Relaxed structures from a DFT study of the reaction Zn-O + H2O → Zn-OH + H-O of one molecule with one Zn-O bond in amorphous InGaZnO4

They can include metastable forms, forms that only their symmetry keeps from distorting, and reference structures, such as a clean host or a free molecule. Many lattices were held, and may come from another functional. Learned potentials proposed many of the starting structures, and made any amorphous part.

A cell of the film with the gas or its products, at a minimum along the reaction's path (15 Ga, 2 H, 15 In, 61 O and 15 Zn atoms), relaxed in r2SCAN+rVV10:
108
Lattice="11.1948 -0.2622 -0.1347 -0.2633 10.8024 -0.077 -0.1299 -0.0784 10.6733" pbc="T T T"
O 5.093 0.652 0.118
O 1.185 4.016 0.061
O 10.18 1.844 0.203
O -0.105 10.117 0.159
O 7.159 2.847 0.313
O 3.856 6.39 0.344
O 7.839 10.242 0.26
O 3.906 3.122 0.359
Ga 3.261 8.13 0.637
Zn 8.353 1.34 0.744
Ga 5.669 6.146 0.705
Ga 0.184 7.475 0.673
O 9.604 7.812 0.724
Zn 6.323 9.108 0.795
Zn 2.789 4.81 0.854
Ga 9.488 9.637 0.878
Zn 0.517 1.15 1.001
In 10.552 3.949 1.019
In 3.477 1.164 1.405
O 1.697 8.02 1.574
O 4.621 8.866 1.627
Zn 8.689 6.516 1.745
O 6.795 7.335 1.71
O 5.664 4.729 1.817
O -0.149 6.161 1.984
Ga 7.182 3.55 2.099
O 8.659 4.671 2.051
O 8.425 1.907 2.6
O 9.55 10.091 2.652
O 2.493 4.807 2.807
O 2.914 10.506 2.775
O 0.895 1.256 2.882
O 10.979 3.321 2.953
O 3.324 2.373 3.248
Zn 10.197 1.323 3.28
In 1.518 6.731 3.302
O 6.071 2.757 3.382
Ga 4.21 9.185 3.417
Ga 1.542 3.119 3.485
Zn 1.12 10.257 3.522
In 4.549 4.219 3.563
Ga 6.797 7.139 3.59
Zn 10.017 4.978 3.717
O 8.66 7.224 3.703
Ga 9.659 8.778 3.951
O 0.284 8.61 4.12
O 3.101 7.836 4.177
O 6.136 5.635 4.397
O 5.673 8.282 4.43
O 5.182 -0.141 4.464
Ga 3.791 1.031 4.51
In 7.659 2.108 4.581
O 8.804 4.049 4.917
O 0.428 5.902 4.904
O 9.838 1.448 5.214
O 2.25 0.083 5.336
O 1.183 3.072 5.343
O 3.601 4.829 5.362
O 9.258 9.486 5.574
Zn 10.329 3.195 5.805
In 4.186 6.903 5.759
Zn 0.372 7.662 5.943
O 7.519 0.559 5.983
In 7.311 5.09 6.015
In 5.959 9.749 6.02
O 3.979 1.984 6.068
O 6.514 3.091 6.179
In 1.648 4.855 6.408
Ga 2.482 9.709 6.596
Ga 9.399 0.36 6.694
O 9.91 6.929 6.681
In 1.998 1.763 6.807
O 4.119 8.897 6.84
O 2.253 6.757 6.91
In 4.61 3.763 7.019
O 7.012 8.189 7.021
Ga 8.858 8.354 7.04
O 5.35 5.809 7.149
O 0.927 9.035 7.369
Ga 6.901 1.778 7.488
O -0.142 4.279 7.548
O 8.112 4.962 7.811
O 0.233 1.279 7.942
O 8.72 1.8 7.907
O 2.661 3.546 7.931
O 6.202 0.133 8.117
O 2.897 0.208 8.07
O 9.088 9.89 8.103
In 9.998 5.663 8.339
Zn 6.008 7.082 8.413
Zn 1.799 7.535 8.566
O 5.803 2.919 8.656
In 10.379 2.556 8.906
Zn 7.329 9.801 8.931
In 4.268 10.101 9.018
In 0.743 10.426 9.033
O 8.568 7.3 9.161
Zn 7.462 4.166 9.447
H 7.817 6.697 9.518
O 0.315 6.921 9.612
O 5.738 8.645 9.584
Zn 2.275 2.859 9.678
O 2.652 8.874 9.735
O 9.465 4.263 9.884
O 6.586 5.868 9.916
H 9.002 7.61 10.022
Ga 5.337 2.347 10.336
O 1.929 1.088 10.498

A cell of the film after the reaction (15 Ga, 2 H, 15 In, 61 O and 15 Zn atoms), relaxed in r2SCAN+rVV10:
108
Lattice="11.1948 -0.2622 -0.1347 -0.2633 10.8024 -0.077 -0.1299 -0.0784 10.6733" pbc="T T T"
O 10.949 9.667 -0.024
O 5.007 0.604 0.067
O 10.112 1.82 0.162
O 7.081 2.798 0.319
O 3.816 3.072 0.325
O 3.655 6.361 0.338
O 7.797 10.204 0.293
Zn 8.231 6.243 0.406
Ga 5.446 6.085 0.698
Ga 3.157 8.141 0.653
Zn 6.286 8.999 0.715
Zn 8.291 1.315 0.753
Zn 2.618 4.745 0.823
Ga 0.138 7.448 0.771
Ga 9.396 9.565 0.948
Zn 0.384 1.05 0.971
In 10.449 3.903 1.039
O 9.548 7.702 1.207
In 3.404 1.124 1.387
O 6.76 7.231 1.539
O 4.586 8.823 1.547
O 1.632 8.097 1.652
O 5.555 4.695 1.829
O 8.562 4.853 1.837
O -0.012 6.045 1.992
Ga 7.169 3.611 2.063
H 9.306 7.417 2.187
O 8.438 1.99 2.571
O 9.564 10.138 2.681
O 0.912 1.227 2.817
O 2.48 4.764 2.786
O 2.976 10.477 2.775
O 10.937 3.305 2.971
O 3.315 2.355 3.24
Zn 10.205 1.351 3.285
In 1.612 6.709 3.337
O 6.116 2.843 3.423
Ga 6.943 7.12 3.401
Ga 4.366 9.182 3.371
Ga 1.52 3.117 3.461
Zn 9.882 5.297 3.533
Zn 1.177 10.233 3.478
In 4.522 4.222 3.585
O 8.831 7.239 3.579
Ga 9.74 8.838 3.99
O 3.325 7.75 4.131
O 0.35 8.608 4.138
O 6.088 8.582 4.052
O 6.067 5.828 4.403
O 5.145 -0.141 4.535
Ga 3.773 1.025 4.508
In 7.691 2.146 4.578
O 8.781 4.227 4.788
O 0.444 5.904 4.899
O 9.801 1.57 5.217
O 2.229 0.079 5.326
O 1.173 3.07 5.328
O 3.578 4.811 5.378
Zn 10.351 3.385 5.597
O 9.384 9.584 5.591
In 4.191 6.848 5.855
In 6.045 9.686 5.932
O 7.557 0.556 5.974
In 7.275 5.136 5.959
Zn 0.408 7.632 5.951
O 3.961 1.992 6.062
O 6.562 3.108 6.197
In 1.625 4.836 6.434
Ga 2.503 9.706 6.576
Ga 9.458 0.454 6.732
O 9.934 6.962 6.69
In 1.97 1.737 6.785
O 4.144 8.877 6.767
O 7.076 8.069 6.862
In 4.602 3.74 7.027
O 2.252 6.722 6.961
Ga 8.888 8.406 6.962
O 5.356 5.758 7.198
O 10.958 4.072 7.377
O 0.951 9.008 7.359
Ga 6.884 1.711 7.45
O 7.957 5.208 7.836
O 0.171 1.24 7.904
O 2.614 3.505 7.931
O 8.686 1.839 7.958
O 6.205 0.068 8.074
O 2.895 0.188 8.063
O 9.051 9.884 8.101
In 9.919 5.727 8.367
Zn 6.476 6.879 8.434
O 5.773 2.842 8.638
Zn 1.751 7.493 8.604
In 10.398 2.61 8.894
Zn 7.32 9.781 8.942
In 4.288 9.996 8.97
In 0.723 10.371 9.02
Zn 7.39 4.024 9.301
O 8.636 7.319 9.373
H 9.258 8.046 9.541
O 5.801 8.555 9.489
Zn 2.219 2.767 9.655
O 0.257 6.945 9.691
O 2.607 8.868 9.727
O 9.356 4.293 9.875
O 6.464 5.639 10.009
Ga 5.272 2.298 10.329
O 1.816 1.008 10.5
O 0.915 3.857 10.628

A cell of the film after the reaction (15 Ga, 2 H, 15 In, 61 O and 15 Zn atoms), relaxed in r2SCAN+rVV10:
108
Lattice="10.7623 0.0658 0.0979 0.0632 10.8061 0.1781 0.0955 0.1814 10.9394" pbc="T T T"
In 1.725 4.593 0.139
In 9.818 2.128 0.244
O 7.735 8.539 0.267
In 6.606 4.413 0.432
O 2.933 10.745 0.363
O 2.954 2.513 0.635
O 8.532 0.474 0.69
O 0.219 8.972 0.883
O 5.716 2.354 1
O 0.393 6.285 1.02
In 3.893 6.799 1.039
Ga 4.166 1.036 1.079
Ga 9.646 5.28 1.195
O 5.627 10.575 1.381
O 10.564 3.673 1.506
Zn 7.518 7.326 1.726
O 2.938 4.956 1.8
O 5.866 6.216 1.788
O 0.114 0.887 1.883
In 1.725 10.124 1.989
O 2.68 8.158 2.194
O 7.683 3.858 2.349
Zn 3.318 3.061 2.576
O 8.945 6.26 2.65
Zn 0.104 7.447 2.608
O 3.321 0.974 2.75
Ga 6.516 2.463 2.689
In 9.146 10.614 2.823
O 7.666 8.959 3.103
Zn 6.051 9.997 3.173
In 0.112 2.462 3.3
Zn 5.394 5.373 3.436
O 7.186 0.92 3.469
O 5.072 3.288 3.525
Zn 2.089 5.215 3.566
O 10.147 8.962 3.824
Ga 8.361 4.972 3.878
O 1.889 3.271 4
Zn 2.926 7.961 4.09
O 3.773 6.01 4.161
O 0.93 6.558 4.215
O 1.816 9.947 4.242
Ga 3.302 0.146 4.406
O 4.699 9.692 4.419
O 10.077 0.77 4.471
O 9.582 3.752 4.534
Ga 8.335 8.341 4.763
O 6.758 4.998 4.853
H 9.477 0.917 5.288
O 8.906 6.567 5.258
Ga 0.199 9.771 5.314
Zn 7.044 0.95 5.373
Zn 5.499 3.477 5.426
O 6.584 7.978 5.508
O 3.688 1.202 5.812
Zn 2.519 2.738 5.869
Ga 10.701 6.721 5.861
O 3.502 7.957 5.914
Zn 3.765 5.828 6.043
Ga 5.109 8.939 6.153
O 9.158 9.21 6.18
Zn 9.876 3.807 6.397
O 8.641 0.796 6.486
O 3.984 3.854 6.518
O 6.576 2.427 6.592
In 7.115 6.274 6.561
O 0.735 8.097 6.605
O 6.159 10.46 6.715
H 8.568 1.675 6.942
O 0.779 10.576 6.941
O 0.934 3.008 6.952
O 10.442 5.5 7.229
O 5.186 6.104 7.464
In 5.057 1.228 7.602
O 2.441 5.743 7.58
In 2.652 7.766 7.81
In 7.902 9.836 7.845
O 9.148 2.759 7.853
In 10.701 1.352 7.969
Ga 1.146 4.511 8.136
O 7.715 5.041 8.115
O 4.523 8.825 8.111
Ga 0.175 9.147 8.13
O 7.599 7.741 8.308
Ga 7.452 3.248 8.407
In 4.353 4.445 8.574
O 3.397 0.909 8.72
O 5.71 2.845 9.004
O 9.64 10.37 9.014
In 9.242 6.126 9.07
In 5.718 7.324 9.141
O 1.78 9.073 9.22
O 2.521 3.685 9.279
O 10.403 7.792 9.441
O 6.623 10.857 9.5
O 0.118 4.74 9.709
Zn 3.57 9.882 9.669
O 0.624 1.596 9.806
Ga 2.456 1.842 10.004
O 5.201 5.551 10.241
O 8.06 3.105 10.333
O 2.58 6.757 10.354
Ga 1.032 7.817 10.642
Zn 6.976 1.487 10.653
O 4.907 8.517 10.714
Ga 6.326 9.691 10.947
Zn 9.455 9.746 10.874
O 8.366 5.862 10.99

A cell of the film with the gas or its products, at a minimum along the reaction's path (15 Ga, 2 H, 15 In, 61 O and 15 Zn atoms), relaxed in r2SCAN+rVV10:
108
Lattice="10.7623 0.0658 0.0979 0.0632 10.8061 0.1781 0.0955 0.1814 10.9394" pbc="T T T"
In 1.568 4.801 0.147
O 2.939 10.73 0.214
In 9.925 2.048 0.29
O 7.736 8.49 0.339
O 3.513 2.446 0.485
In 6.439 4.605 0.61
O 8.516 0.494 0.717
O 6.236 2.545 0.903
Ga 4.231 0.833 1
O 0.206 6.327 0.984
O 0.155 9.004 0.958
In 3.855 6.891 1.12
Ga 9.481 5.254 1.253
O 10.571 3.703 1.452
O 5.772 10.652 1.465
O 2.844 4.937 1.812
O 0.117 0.904 1.872
O 5.821 6.248 1.896
Zn 7.355 7.518 1.967
In 1.718 10.188 1.979
O 2.736 8.3 2.235
Zn 3.352 3.037 2.397
O 7.896 3.99 2.439
O 3.309 0.766 2.58
O 8.88 6.431 2.629
Ga 6.708 2.566 2.702
Zn 10.622 7.683 2.688
In 9.044 10.738 2.878
O 7.505 9.079 3.2
In 10.759 2.572 3.403
O 5.101 3.276 3.416
Zn 5.985 10.268 3.393
Zn 2.148 5.558 3.499
O 7.193 1.032 3.577
Zn 5.453 5.361 3.624
O 1.997 2.603 3.791
Ga 8.453 5.145 3.937
O 9.961 9.137 3.989
O 0.923 6.915 4.086
Zn 2.912 8.12 4.138
O 3.893 6.186 4.195
O 1.664 10.138 4.29
Ga 3.167 0.294 4.356
O 9.8 1.009 4.456
H 2.039 3.357 4.495
O 9.928 4.181 4.486
O 4.553 9.76 4.48
O 6.876 4.968 4.862
Ga 8.197 8.588 4.897
O 2.016 4.582 5.199
Zn 5.082 2.904 5.327
O 8.88 6.848 5.333
Ga 10.798 10.251 5.415
Zn 8.025 1.134 5.506
H 1.143 4.651 5.604
O 6.505 8.002 5.61
O 3.786 1.279 5.734
Ga 10.707 6.91 5.743
O 3.391 8.005 5.97
Zn 3.656 5.609 6.067
Ga 4.998 8.969 6.167
O 8.737 9.923 6.158
O 6.565 2.235 6.406
Zn 9.838 3.953 6.408
In 7.063 6.225 6.543
O 0.502 8.325 6.595
Zn 2.548 2.254 6.813
O 4.029 3.654 6.777
O 8.983 2.284 6.87
O 6.09 10.342 6.864
O 0.574 10.828 7.023
O 10.661 5.62 7.082
O 0.861 3.015 7.219
O 5.234 6.005 7.517
In 5.227 1.151 7.683
O 8.145 4.815 7.7
O 2.583 5.791 7.78
In 2.458 7.813 7.772
Ga 7.589 3.052 7.94
In 7.691 9.661 8.015
In 10.372 1.518 8.197
Ga 1.212 4.61 8.156
O 4.346 8.812 8.205
Ga 10.833 9.38 8.248
O 7.532 7.569 8.381
O 3.331 1.13 8.508
In 4.442 4.362 8.7
O 5.996 2.838 8.968
In 9.234 6.121 9.017
O 9.433 10.385 9.031
In 5.539 7.324 9.15
O 1.656 9.157 9.199
O 10.306 7.862 9.428
O 8.723 2.473 9.512
O 2.514 3.775 9.456
Zn 3.463 9.95 9.54
O 6.535 10.823 9.572
O 10.857 4.903 9.719
O 0.736 1.515 9.868
Ga 2.531 1.913 10.02
O 5.071 5.596 10.319
Zn 7.152 1.631 10.434
O 2.502 6.912 10.475
Ga 0.91 7.891 10.65
O 8.326 5.533 10.848
O 4.957 8.513 10.806
Zn 9.386 9.782 10.934
Ga 6.348 9.692 11.057

A cell of the film after the reaction (15 Ga, 2 H, 15 In, 61 O and 15 Zn atoms), relaxed in r2SCAN+rVV10:
108
Lattice="10.7623 0.0658 0.0979 0.0632 10.8061 0.1781 0.0955 0.1814 10.9394" pbc="T T T"
In 9.93 2.046 0.233
In 1.65 4.785 0.152
O 7.733 8.507 0.344
O 3.336 2.535 0.543
In 6.438 4.585 0.595
O 8.504 0.518 0.686
O 6.062 2.459 0.869
Ga 4.305 1.003 0.994
O 0.267 6.348 1.03
O 0.179 9.025 0.953
Ga 9.544 5.292 1.201
In 3.844 6.921 1.163
O 10.55 3.692 1.409
O 5.74 10.644 1.471
O 0.13 0.876 1.806
O 2.813 4.978 1.88
O 5.796 6.246 1.891
In 1.782 10.225 1.929
Zn 7.359 7.498 1.953
O 2.724 8.326 2.251
O 7.749 3.944 2.358
Zn 3.295 3.071 2.46
O 3.355 0.797 2.571
O 8.867 6.388 2.61
Ga 6.621 2.501 2.671
Zn 10.65 7.685 2.714
In 9.04 10.72 2.837
O 7.521 9.062 3.188
In 10.755 2.534 3.295
O 5.062 3.259 3.421
Zn 5.981 10.227 3.371
O 7.195 1.013 3.557
Zn 5.403 5.335 3.6
Zn 2.09 5.512 3.604
O 1.963 2.535 3.824
Ga 8.373 5.068 3.85
O 9.979 9.147 3.961
O 0.941 6.959 4.149
O 3.834 6.13 4.215
Zn 2.769 8.176 4.18
Ga 3.191 0.326 4.343
O 9.849 4.112 4.311
O 1.691 10.142 4.294
O 9.812 1.005 4.409
H 1.854 3.303 4.502
O 4.554 9.772 4.481
O 6.844 4.998 4.847
Ga 8.235 8.59 4.888
O 1.577 4.503 5.218
Zn 5.058 2.926 5.347
O 8.919 6.868 5.352
Ga 10.797 10.265 5.391
Zn 8.073 1.215 5.466
O 6.527 8.011 5.599
O 3.822 1.269 5.757
H 2.34 4.35 5.819
Ga 10.74 6.839 5.82
O 3.426 8.01 5.977
Zn 10.328 3.882 6.146
Zn 3.852 5.909 6.108
O 8.779 9.944 6.137
Ga 5.031 8.998 6.151
O 6.586 2.263 6.385
In 7.136 6.249 6.533
O 3.88 3.791 6.625
O 0.535 8.293 6.644
O 9.063 2.452 6.772
O 6.136 10.357 6.837
Zn 2.559 2.131 6.883
O 0.584 10.839 7.003
O 10.53 5.589 7.188
O 0.928 2.983 7.302
O 5.255 6.05 7.501
In 5.286 1.125 7.696
O 2.533 5.84 7.682
In 2.477 7.859 7.802
Ga 7.632 3.121 7.862
O 7.911 4.92 7.918
In 7.724 9.672 7.992
In 10.329 1.534 8.152
Ga 1.204 4.645 8.171
O 4.381 8.832 8.207
Ga 10.859 9.394 8.26
O 7.545 7.623 8.39
O 3.377 1.163 8.51
In 4.467 4.362 8.607
O 5.989 2.838 8.901
In 9.245 6.126 9.017
O 9.449 10.405 9.018
In 5.58 7.326 9.169
O 1.681 9.195 9.228
O 2.556 3.808 9.4
O 8.707 2.468 9.453
O 10.313 7.885 9.467
Zn 3.522 9.942 9.588
O 6.541 10.822 9.563
O 0.138 4.867 9.683
O 0.737 1.51 9.818
Ga 2.521 1.937 10.005
O 5.095 5.563 10.275
Zn 7.15 1.645 10.388
O 2.534 6.92 10.474
Ga 0.934 7.896 10.667
O 4.957 8.516 10.81
O 8.334 5.544 10.86
Zn 9.402 9.766 10.921
Ga 6.343 9.71 11.066
O 3.124 10.993 11.14

A cell of the film after the gas was taken out (15 Ga, 15 In, 60 O and 15 Zn atoms), relaxed in r2SCAN+rVV10:
105
Lattice="10.7623 0.0658 0.0979 0.0632 10.8061 0.1781 0.0955 0.1814 10.9394" pbc="T T T"
In 1.585 4.787 0.129
In 9.935 2.061 0.259
O 7.684 8.516 0.339
O 2.897 10.719 0.255
O 3.501 2.477 0.444
O 8.544 0.508 0.716
In 6.452 4.688 0.65
O 6.299 2.616 0.869
O 0.128 8.988 0.924
Ga 4.138 0.856 1.037
O 0.226 6.304 1.006
In 3.787 6.874 1.12
Ga 9.482 5.236 1.332
O 10.575 3.682 1.439
O 5.741 10.748 1.43
O 2.877 4.983 1.759
O 0.171 0.905 1.85
O 5.78 6.301 1.96
Zn 7.37 7.535 1.969
In 1.685 10.137 1.975
O 2.613 8.222 2.271
Zn 3.367 3.081 2.441
O 7.881 4.104 2.437
O 3.208 0.941 2.633
Ga 6.771 2.616 2.663
O 8.898 6.478 2.668
Zn 10.71 7.59 2.738
In 9.155 10.734 2.869
O 7.604 9.127 3.179
In 0.166 2.5 3.291
Zn 6.137 10.377 3.329
O 5.156 3.265 3.401
O 7.325 1.102 3.537
Zn 2.014 5.153 3.621
Zn 5.389 5.361 3.645
O 1.981 3.245 3.852
Ga 8.432 5.204 3.992
O 10.057 9.08 3.982
O 0.953 6.665 4.198
Zn 2.734 7.89 4.157
Ga 3.249 0.184 4.324
O 3.707 5.956 4.271
O 4.69 9.781 4.326
O 1.714 10.091 4.282
O 9.918 4.174 4.369
O 9.927 0.994 4.456
O 6.832 4.981 4.895
Ga 8.256 8.558 4.867
Zn 5.137 2.872 5.308
O 8.888 6.812 5.352
Ga 10.855 10.191 5.417
Zn 8.115 1.145 5.474
O 6.532 7.94 5.505
O 3.824 1.227 5.692
Ga 10.707 6.776 5.853
O 3.425 8.126 5.904
Ga 5.067 8.969 5.998
Zn 3.745 5.601 6.123
O 8.745 9.916 6.124
Zn 10.124 3.797 6.198
O 6.597 2.162 6.402
In 7.032 6.226 6.589
O 0.479 8.29 6.56
Zn 2.582 2.247 6.683
O 4.016 3.682 6.704
O 9.036 2.341 6.827
O 6.09 10.275 6.829
O 0.588 10.783 7.027
O 0.927 2.997 7.141
O 10.425 5.492 7.156
O 2.274 5.87 7.364
O 5.118 6.05 7.531
In 5.235 1.062 7.674
In 2.497 7.851 7.729
Ga 7.621 3.03 7.909
O 7.819 4.854 7.951
In 7.696 9.645 7.999
Ga 1.182 4.6 8.116
In 10.386 1.49 8.169
Ga 10.808 9.325 8.235
O 4.305 8.836 8.257
O 7.471 7.587 8.371
O 3.333 1.124 8.493
In 4.578 4.287 8.69
O 5.994 2.727 8.932
In 9.203 6.041 9.036
O 9.434 10.365 9.013
In 5.5 7.361 9.181
O 1.616 9.138 9.186
O 2.586 3.861 9.338
O 10.271 7.805 9.397
O 8.734 2.421 9.463
O 0.119 4.775 9.626
Zn 3.394 9.963 9.565
O 6.538 10.794 9.55
O 0.763 1.594 9.819
Ga 2.554 1.988 9.954
O 5.104 5.596 10.299
Zn 7.143 1.629 10.428
O 2.48 6.897 10.388
Ga 0.87 7.856 10.623
O 8.355 5.584 10.909
O 4.908 8.52 10.87
Zn 9.353 9.778 10.93
Ga 6.292 9.713 11.064
